Relaxed surfaces of SnHf7W4V8O48 (P1)

Miller indices refer to the conventional cell with roughly a = 9.6 Å, b = 13.0 Å, c = 9.4 Å, alpha = 90.0°, beta = 90.0°, gamma = 90.0°. A slab's termination, or an adsorbate's site, needn't be the most stable one. Unless it was free, the lattice is the bulk crystal's, which may come from another functional.

A (010) slab (7 Hf, 48 O, 1 Sn, 8 V and 4 W atoms), relaxed in r2SCAN with the first 36 atoms held:
68
Lattice="9.451 0 0 -0.0122 9.6031 0 0 0 27.6" pbc="T T F"
W 9.152 2.394 9.326
W 0.29 7.209 9.27
O 3.028 4.082 9.65
O 6.503 8.846 9.671
O 8.092 3.552 10.147
O 1.26 8.401 10.153
O 8.705 6.343 10.418
O 0.713 1.574 10.529
Hf 2.476 0.386 10.912
Hf 6.952 5.192 10.9
O 4.082 8.804 11.059
V 3.663 3.726 11.177
O 5.344 4.027 11.192
V 5.766 8.522 11.156
O 3.391 2.074 11.526
O 6.058 6.883 11.548
O 2.904 4.695 12.356
O 6.431 9.535 12.353
O 7.736 4.748 12.726
O 1.781 9.501 12.759
O 8.079 2.101 13.531
O 1.31 6.868 13.579
V 8.366 3.738 13.937
V 1.033 8.52 13.93
O 8.802 8.833 13.938
O 0.598 4.005 14.065
Hf 7.201 0.399 14.174
Hf 2.224 5.185 14.207
O 3.99 6.376 14.611
O 5.443 1.554 14.666
O 3.44 3.596 14.974
O 6.05 8.367 14.967
O 7.583 4.074 15.403
O 1.698 8.873 15.441
W 4.438 2.417 15.84
W 5.009 7.202 15.802
O 2.907 0.117 6.39
O 6.583 4.945 6.398
O 3.219 2.775 6.979
O 6.192 7.593 6.996
O 4.045 5.58 7.283
O 5.393 0.796 7.381
V 3.625 1.099 7.403
V 5.801 5.904 7.387
Hf 2.577 4.424 7.802
Hf 6.869 9.229 7.81
O 8.741 8.095 8.114
O 0.714 3.315 8.207
O 1.302 6.063 8.346
O 8.205 1.224 8.362
O 2.998 0.795 8.995
O 6.346 5.579 9.006
O 7.778 0.858 16.078
O 1.659 5.604 16.113
O 3.438 1.266 16.762
O 5.95 6.014 16.775
O 3.988 8.12 16.908
O 5.445 3.322 17.003
Sn 7.228 4.452 17.277
Hf 2.099 9.241 17.299
V 8.344 1.189 17.685
O 8.634 5.753 17.667
V 0.965 5.933 17.679
O 0.653 0.828 17.75
O 1.437 7.603 18.105
O 7.967 2.875 18.157
O 7.585 0.214 18.672
O 1.618 4.927 18.71

A (010) slab (7 Hf, 48 O, 1 Sn, 8 V and 4 W atoms), relaxed in r2SCAN with the first 20 atoms held:
68
Lattice="9.451 0 0 -0.0122 9.6031 0 0 0 27.6" pbc="T T F"
O 2.907 0.117 6.39
O 6.583 4.945 6.398
O 3.219 2.775 6.979
O 6.192 7.593 6.996
O 4.045 5.58 7.283
O 5.393 0.796 7.38
V 3.625 1.099 7.403
V 5.801 5.904 7.387
Hf 2.577 4.424 7.802
Hf 6.869 9.229 7.81
O 8.741 8.095 8.114
O 0.714 3.315 8.207
O 1.302 6.063 8.346
O 8.205 1.224 8.362
O 2.998 0.795 8.995
O 6.346 5.579 9.006
W 9.152 2.394 9.326
W 0.29 7.209 9.27
O 3.028 4.082 9.65
O 6.503 8.846 9.671
O 8.043 3.507 10.136
O 1.313 8.349 10.163
O 8.707 6.335 10.415
O 0.71 1.557 10.528
Hf 2.49 0.388 10.862
Hf 6.94 5.195 10.853
O 4.092 8.78 11.126
V 3.671 3.714 11.237
V 5.765 8.509 11.221
O 5.343 4.006 11.254
O 3.377 2.076 11.587
O 6.081 6.884 11.614
O 2.958 4.663 12.431
O 6.388 9.503 12.428
O 7.901 4.68 12.609
O 1.714 9.432 12.717
O 8.057 2.037 13.498
O 1.38 6.814 13.612
V 8.43 3.672 13.838
V 0.99 8.452 13.867
O 8.761 8.708 13.861
O 0.656 3.899 14.068
Hf 7.237 0.357 14.297
Hf 2.245 5.121 14.359
O 4.05 6.289 14.795
O 5.444 1.446 14.865
O 3.433 3.477 15.089
O 6.13 8.256 15.079
O 7.551 4.15 15.232
O 1.61 8.933 15.412
W 4.47 2.377 16.014
W 5.055 7.161 15.965
O 7.929 0.795 16.11
O 1.699 5.534 16.215
O 3.479 1.257 16.977
O 5.98 5.992 16.967
O 4.004 8.133 17.002
O 5.53 3.321 17.094
Sn 7.316 4.439 17.164
Hf 2.107 9.211 17.259
O 8.665 5.773 17.624
V 8.452 1.199 17.733
V 0.975 5.932 17.763
O 0.73 0.822 17.865
O 8.132 2.913 18.053
O 1.448 7.599 18.134
O 7.624 0.31 18.746
O 1.564 4.946 18.849

A (010) slab (7 Hf, 48 O, 1 Sn, 8 V and 4 W atoms), relaxed in r2SCAN with the first 20 atoms held:
68
Lattice="9.451 0 0 -0.0122 9.6031 0 0 0 27.6" pbc="T T F"
O 7.585 0.214 6.428
O 1.618 4.927 6.39
O 7.967 2.875 6.943
O 1.437 7.603 6.995
O 0.653 0.828 7.35
V 8.344 1.189 7.415
O 8.634 5.753 7.433
V 0.965 5.933 7.421
Sn 7.228 4.452 7.823
Hf 2.099 9.241 7.801
O 5.445 3.322 8.097
O 3.988 8.12 8.192
O 3.438 1.266 8.339
O 5.95 6.014 8.325
O 7.778 0.858 9.022
O 1.659 5.604 8.987
W 4.438 2.417 9.26
W 5.009 7.202 9.298
O 7.583 4.074 9.697
O 1.698 8.873 9.659
O 3.389 3.55 10.12
O 6.08 8.33 10.14
O 5.421 1.54 10.442
O 3.986 6.366 10.48
Hf 2.191 5.19 10.843
Hf 7.212 0.414 10.874
O 0.586 3.984 11.094
V 8.354 3.731 11.203
V 1.008 8.51 11.221
O 8.784 8.789 11.178
O 8.046 2.102 11.627
O 1.327 6.877 11.59
O 7.762 4.737 12.418
O 1.664 9.498 12.41
O 2.992 4.636 12.68
O 6.348 9.475 12.686
O 3.317 2.019 13.566
O 6.093 6.84 13.557
V 3.715 3.652 13.831
O 5.394 3.897 13.823
V 5.672 8.463 13.842
O 3.989 8.68 13.872
Hf 2.453 0.323 14.314
Hf 6.943 5.131 14.296
O 0.677 1.447 14.842
O 8.712 6.245 14.867
O 8.049 3.442 15.03
O 1.325 8.245 15.034
O 3.096 4.131 15.38
O 6.316 8.94 15.381
W 9.106 2.368 15.967
W 0.285 7.167 15.987
O 3.128 0.676 16.141
O 6.245 5.483 16.121
O 8.135 1.248 16.958
O 0.69 3.351 17.012
O 1.273 6.049 16.962
O 8.704 8.15 17.035
Hf 2.603 4.393 17.232
Hf 6.792 9.198 17.237
V 3.648 1.065 17.771
V 5.749 5.865 17.758
O 5.393 0.768 17.883
O 4.006 5.563 17.893
O 3.236 2.753 18.08
O 6.151 7.555 18.073
O 2.863 0.131 18.779
O 6.554 4.932 18.751

A (010) slab with H2O added as an adsorbate (2 H, 7 Hf, 49 O, 1 Sn, 8 V and 4 W atoms), relaxed in r2SCAN with the first 20 atoms held:
71
Lattice="9.451 0 0 -0.0122 9.6031 0 0 0 27.6" pbc="T T F"
O 7.585 0.214 6.428
O 1.618 4.927 6.39
O 7.967 2.875 6.943
O 1.437 7.603 6.995
O 0.653 0.828 7.35
V 8.344 1.189 7.415
O 8.634 5.753 7.433
V 0.965 5.933 7.421
Sn 7.228 4.452 7.823
Hf 2.099 9.241 7.801
O 5.445 3.322 8.097
O 3.988 8.12 8.192
O 3.438 1.266 8.339
O 5.95 6.014 8.325
O 7.778 0.858 9.022
O 1.659 5.604 8.987
W 4.438 2.417 9.26
W 5.009 7.202 9.298
O 7.583 4.074 9.697
O 1.698 8.873 9.659
O 3.394 3.55 10.13
O 6.08 8.329 10.141
O 5.423 1.536 10.437
O 3.989 6.363 10.481
Hf 7.216 0.412 10.872
Hf 2.194 5.19 10.853
O 0.582 3.989 11.093
V 8.352 3.729 11.201
V 1.009 8.514 11.219
O 8.782 8.787 11.178
O 8.048 2.1 11.626
O 1.333 6.884 11.59
O 7.739 4.735 12.406
O 1.671 9.518 12.391
O 2.935 4.662 12.719
O 6.353 9.48 12.685
O 6.075 6.84 13.543
O 3.281 2.058 13.626
V 5.656 8.464 13.824
O 3.977 8.698 13.841
V 3.649 3.703 13.905
O 5.336 3.952 13.887
Hf 2.44 0.339 14.301
Hf 6.929 5.128 14.278
O 0.629 1.404 14.792
O 8.732 6.214 14.811
O 8.005 3.417 14.991
O 1.32 8.234 14.97
O 3.027 4.167 15.44
O 6.284 8.926 15.374
W 9.076 2.345 15.918
W 0.288 7.158 15.927
O 6.329 5.538 16.138
O 3.076 0.627 16.161
O 0.676 3.326 16.93
O 1.283 6.076 16.933
O 8.118 1.243 16.954
O 8.693 8.141 16.966
Hf 6.79 9.198 17.213
Hf 2.593 4.425 17.368
V 3.626 1.028 17.773
V 5.851 5.864 17.778
O 5.374 0.745 17.869
O 4.121 5.491 17.925
O 3.225 2.714 18.094
O 6.187 7.562 18.111
O 6.737 4.959 18.747
O 2.86 0.11 18.818
O 1.453 4.579 19.346
H 0.507 4.769 19.301
H 1.555 3.777 19.871

A (010) slab with H2O added as an adsorbate (2 H, 7 Hf, 49 O, 1 Sn, 8 V and 4 W atoms), relaxed in r2SCAN with the first 20 atoms held:
71
Lattice="9.451 0 0 -0.0122 9.6031 0 0 0 27.6" pbc="T T F"
O 7.585 0.214 6.428
O 1.618 4.927 6.39
O 7.967 2.875 6.943
O 1.437 7.603 6.995
O 0.653 0.828 7.35
V 8.344 1.189 7.415
O 8.634 5.753 7.433
V 0.965 5.933 7.421
Sn 7.228 4.452 7.823
Hf 2.099 9.241 7.801
O 5.445 3.322 8.097
O 3.988 8.12 8.192
O 3.438 1.266 8.339
O 5.95 6.014 8.325
O 7.778 0.858 9.022
O 1.659 5.604 8.987
W 4.438 2.417 9.26
W 5.009 7.202 9.298
O 7.583 4.074 9.697
O 1.698 8.873 9.659
O 3.388 3.549 10.121
O 6.074 8.33 10.151
O 5.419 1.538 10.444
O 3.985 6.362 10.475
Hf 2.188 5.188 10.841
Hf 7.209 0.414 10.883
O 0.588 3.981 11.093
V 8.354 3.734 11.201
V 1.01 8.508 11.218
O 8.789 8.795 11.177
O 8.042 2.109 11.626
O 1.323 6.875 11.587
O 7.756 4.754 12.401
O 1.686 9.494 12.401
O 2.987 4.639 12.679
O 6.406 9.501 12.728
O 3.332 2.02 13.559
O 6.132 6.879 13.625
V 3.728 3.655 13.816
O 5.403 3.917 13.796
V 5.735 8.514 13.917
O 4.044 8.731 13.933
Hf 2.466 0.32 14.295
Hf 6.957 5.143 14.284
O 0.652 1.411 14.788
O 8.771 6.186 14.817
O 8.043 3.42 14.971
O 1.369 8.215 14.999
O 3.127 4.128 15.374
O 6.372 8.98 15.444
W 9.1 2.354 15.91
W 0.314 7.139 15.938
O 6.304 5.437 16.145
O 3.042 0.727 16.158
O 8.129 1.271 16.941
O 0.701 3.345 16.935
O 8.704 8.118 16.942
O 1.287 6.047 16.971
Hf 2.602 4.394 17.209
Hf 6.794 9.23 17.373
V 3.545 1.064 17.791
V 5.774 5.831 17.763
O 5.277 0.705 17.918
O 4.028 5.538 17.879
O 3.193 2.76 18.116
O 6.16 7.52 18.093
O 2.683 0.156 18.778
O 6.559 4.913 18.794
H 8.868 0.092 19.301
O 7.935 9.408 19.347
H 7.918 8.589 19.855

A (010) slab with NH3 added as an adsorbate (3 H, 7 Hf, 1 N, 48 O, 1 Sn, 8 V and 4 W atoms), relaxed in r2SCAN with the first 20 atoms held:
72
Lattice="9.451 0 0 -0.0122 9.6031 0 0 0 27.6" pbc="T T F"
O 7.585 0.214 6.428
O 1.618 4.927 6.39
O 7.967 2.875 6.943
O 1.437 7.603 6.995
O 0.653 0.828 7.35
V 8.344 1.189 7.415
O 8.634 5.753 7.433
V 0.965 5.933 7.421
Sn 7.228 4.452 7.823
Hf 2.099 9.241 7.801
O 5.445 3.322 8.097
O 3.988 8.12 8.192
O 3.438 1.266 8.339
O 5.95 6.014 8.325
O 7.778 0.858 9.022
O 1.659 5.604 8.987
W 4.438 2.417 9.26
W 5.009 7.202 9.298
O 7.583 4.074 9.697
O 1.698 8.873 9.659
O 3.393 3.55 10.13
O 6.081 8.328 10.141
O 5.424 1.537 10.438
O 3.989 6.363 10.481
Hf 7.215 0.41 10.87
Hf 2.194 5.192 10.853
O 0.578 3.996 11.1
V 8.35 3.727 11.202
V 1.009 8.518 11.219
O 8.783 8.786 11.176
O 8.054 2.096 11.622
O 1.338 6.89 11.593
O 7.731 4.72 12.418
O 1.668 9.53 12.388
O 2.945 4.671 12.714
O 6.356 9.469 12.685
O 6.066 6.83 13.547
O 3.284 2.057 13.608
V 5.655 8.456 13.824
O 3.978 8.696 13.839
V 3.646 3.702 13.902
O 5.336 3.942 13.905
Hf 2.447 0.346 14.291
Hf 6.923 5.124 14.286
O 0.667 1.454 14.838
O 8.718 6.223 14.803
O 1.282 8.271 14.939
O 8.02 3.432 15.035
O 3.008 4.151 15.428
O 6.29 8.915 15.375
W 0.288 7.168 15.904
W 9.092 2.366 15.964
O 6.317 5.532 16.149
O 3.106 0.599 16.154
O 1.328 6.095 16.862
O 8.134 1.233 16.964
O 0.667 3.346 17.013
O 8.704 8.125 16.985
Hf 6.806 9.18 17.211
Hf 2.598 4.409 17.378
V 3.648 1.007 17.764
V 5.842 5.86 17.789
O 5.396 0.734 17.873
O 4.111 5.498 17.956
O 3.25 2.694 18.069
O 6.188 7.557 18.122
O 2.881 0.088 18.812
O 6.718 4.951 18.763
H 0.49 4.719 19.318
N 1.498 4.811 19.411
H 1.687 5.749 19.75
H 1.8 4.159 20.128

A (010) slab with NH3 added as an adsorbate (3 H, 7 Hf, 1 N, 48 O, 1 Sn, 8 V and 4 W atoms), relaxed in r2SCAN with the first 20 atoms held:
72
Lattice="9.451 0 0 -0.0122 9.6031 0 0 0 27.6" pbc="T T F"
O 2.907 0.117 6.39
O 6.583 4.945 6.398
O 3.219 2.775 6.979
O 6.192 7.593 6.996
O 4.045 5.58 7.283
O 5.393 0.796 7.38
V 3.625 1.099 7.403
V 5.801 5.904 7.387
Hf 2.577 4.424 7.802
Hf 6.869 9.229 7.81
O 8.741 8.095 8.114
O 0.714 3.315 8.207
O 1.302 6.063 8.346
O 8.205 1.224 8.362
O 2.998 0.795 8.995
O 6.346 5.579 9.006
W 9.152 2.394 9.326
W 0.29 7.209 9.27
O 3.028 4.082 9.65
O 6.503 8.846 9.671
O 8.054 3.508 10.156
O 1.309 8.349 10.165
O 8.712 6.331 10.417
O 0.712 1.551 10.521
Hf 2.494 0.383 10.859
Hf 6.943 5.199 10.865
O 4.083 8.761 11.106
V 3.669 3.708 11.233
V 5.759 8.515 11.213
O 5.337 4.018 11.255
O 3.389 2.066 11.58
O 6.094 6.898 11.619
O 2.927 4.646 12.419
O 6.365 9.55 12.393
O 7.825 4.724 12.676
O 1.742 9.418 12.719
O 8.02 2.087 13.535
O 1.328 6.795 13.596
V 0.953 8.439 13.827
O 8.735 8.728 13.75
V 8.368 3.721 13.911
O 0.603 3.939 14.114
Hf 7.226 0.375 14.257
Hf 2.223 5.115 14.332
O 4.038 6.286 14.68
O 5.444 1.446 14.87
O 6.1 8.271 14.959
O 3.412 3.461 15.053
O 7.523 4.153 15.331
O 1.517 8.901 15.401
W 5.033 7.174 15.845
W 4.438 2.368 15.997
O 7.941 0.68 16.093
O 1.804 5.542 16.228
O 5.986 6.045 16.846
O 3.434 1.243 16.95
O 3.988 8.138 16.904
O 5.468 3.31 17.101
Hf 2.094 9.179 17.217
Sn 7.276 4.456 17.292
O 8.749 5.741 17.606
V 8.445 1.124 17.707
V 1.043 5.908 17.76
O 0.719 0.755 17.897
O 8.169 2.834 17.972
O 1.499 7.574 18.163
O 7.587 0.285 18.756
O 1.623 4.925 18.869
H 5.548 4.683 19.449
N 6.547 4.838 19.356
H 6.761 5.797 19.615
H 7.044 4.205 19.976

A (010) slab with NH3 added as an adsorbate (3 H, 7 Hf, 1 N, 48 O, 1 Sn, 8 V and 4 W atoms), relaxed in r2SCAN with the first 20 atoms held:
72
Lattice="9.451 0 0 -0.0122 9.6031 0 0 0 27.6" pbc="T T F"
O 2.907 0.117 6.39
O 6.583 4.945 6.398
O 3.219 2.775 6.979
O 6.192 7.593 6.996
O 4.045 5.58 7.283
O 5.393 0.796 7.38
V 3.625 1.099 7.403
V 5.801 5.904 7.387
Hf 2.577 4.424 7.802
Hf 6.869 9.229 7.81
O 8.741 8.095 8.114
O 0.714 3.315 8.207
O 1.302 6.063 8.346
O 8.205 1.224 8.362
O 2.998 0.795 8.995
O 6.346 5.579 9.006
W 9.152 2.394 9.326
W 0.29 7.209 9.27
O 3.028 4.082 9.65
O 6.503 8.846 9.671
O 8.054 3.508 10.156
O 1.309 8.349 10.165
O 8.712 6.33 10.416
O 0.712 1.551 10.521
Hf 2.493 0.383 10.859
Hf 6.943 5.2 10.863
O 4.081 8.758 11.103
V 3.668 3.708 11.234
V 5.758 8.515 11.213
O 5.335 4.021 11.258
O 3.391 2.066 11.579
O 6.096 6.899 11.619
O 2.921 4.643 12.419
O 6.36 9.55 12.394
O 7.83 4.723 12.673
O 1.749 9.416 12.722
O 8.013 2.088 13.541
O 1.329 6.795 13.6
O 8.737 8.73 13.747
V 0.954 8.44 13.829
V 8.364 3.723 13.913
O 0.599 3.937 14.123
Hf 7.225 0.369 14.26
Hf 2.221 5.113 14.335
O 4.037 6.281 14.678
O 5.442 1.439 14.881
O 6.108 8.26 14.956
O 3.414 3.461 15.054
O 7.509 4.165 15.325
O 1.506 8.906 15.405
W 5.031 7.173 15.842
W 4.437 2.369 16.002
O 7.941 0.672 16.094
O 1.8 5.543 16.23
O 5.971 6.046 16.857
O 3.985 8.148 16.89
O 3.428 1.25 16.957
O 5.467 3.312 17.106
Hf 2.09 9.183 17.219
Sn 7.272 4.462 17.289
O 8.745 5.75 17.605
V 8.441 1.128 17.707
V 1.039 5.91 17.761
O 0.713 0.753 17.904
O 8.176 2.839 17.954
O 1.502 7.575 18.163
O 7.573 0.303 18.759
O 1.616 4.926 18.871
H 5.516 4.773 19.4
N 6.529 4.823 19.354
H 6.831 5.741 19.666
H 6.925 4.117 19.966
